Relaxed point defects in Sc2Y5S8 (Immm)

Each is one defect in a periodic cell, named by the atoms that it adds and removes. Nearby atoms may have rearranged, and its site needn't be the most stable one. Unless it was free, the lattice is the bulk crystal's, which may come from another functional.

One interstitial He atom (HeS32Sc8Y20, net moment 1.2 μB), relaxed in r2SCAN with the lattice free:
61
Lattice="-7.738 7.675 -0.0001 -0.0001 -7.675 -10.8943 -15.4762 -15.35 -21.7887" pbc="T T T"
S -15.445 -19.187 -29.927
Sc -15.449 -19.187 -27.258
S -17.293 -17.259 -27.258
S -13.614 -17.242 -27.258
Y -19.315 -15.355 -27.258
S -15.446 -15.35 -24.605
Y -13.512 -17.267 -24.531
S -11.577 -15.35 -24.479
Y -17.379 -13.433 -24.531
S -19.315 -11.512 -24.433
Sc -11.577 -15.35 -21.811
S -13.423 -13.42 -21.813
S -9.73 -13.42 -21.813
Sc -19.315 -11.512 -21.799
Y -15.446 -11.512 -21.811
S -21.161 -9.605 -21.808
S -17.468 -9.605 -21.808
S -11.577 -11.512 -19.189
Y -13.512 -13.433 -19.09
Y -9.642 -13.433 -19.09
Y -17.38 -9.594 -19.086
Y -13.512 -9.592 -19.09
S -19.315 -7.675 -19.142
S -7.709 -11.512 -19.032
S -15.446 -7.675 -19.016
He -11.573 -11.512 -16.366
Sc -7.705 -11.512 -16.364
S -9.539 -9.566 -16.363
S -5.86 -9.584 -16.363
Sc -15.445 -7.675 -16.364
Y -11.577 -7.67 -16.364
S -17.277 -5.784 -16.364
S -13.598 -5.766 -16.364
S -7.708 -7.675 -13.711
S -15.446 -3.837 -13.695
Y -9.641 -9.592 -13.637
Y -5.774 -9.594 -13.641
S -3.839 -7.675 -13.585
Y -13.512 -5.756 -13.641
Y -9.642 -5.756 -13.641
S -11.577 -3.837 -13.574
Sc -3.839 -7.675 -10.916
S -5.685 -5.745 -10.914
S -1.992 -5.745 -10.914
Sc -11.577 -3.837 -10.928
Y -7.708 -3.837 -10.917
S -13.423 -1.93 -10.919
S -9.73 -1.93 -10.919
S -3.839 -3.837 -8.259
Y -5.774 -5.757 -8.192
Y -1.904 -5.756 -8.192
Y -9.641 -1.917 -8.196
Y -5.774 -1.918 -8.192
S -11.577 0 -8.248
S -7.708 0 -8.122
Sc -7.707 0 -5.469
S -9.555 1.909 -5.469
S -5.876 1.892 -5.469
S -7.707 3.837 -2.801
Y -1.904 -1.919 -2.747
Y -5.774 1.917 -2.742
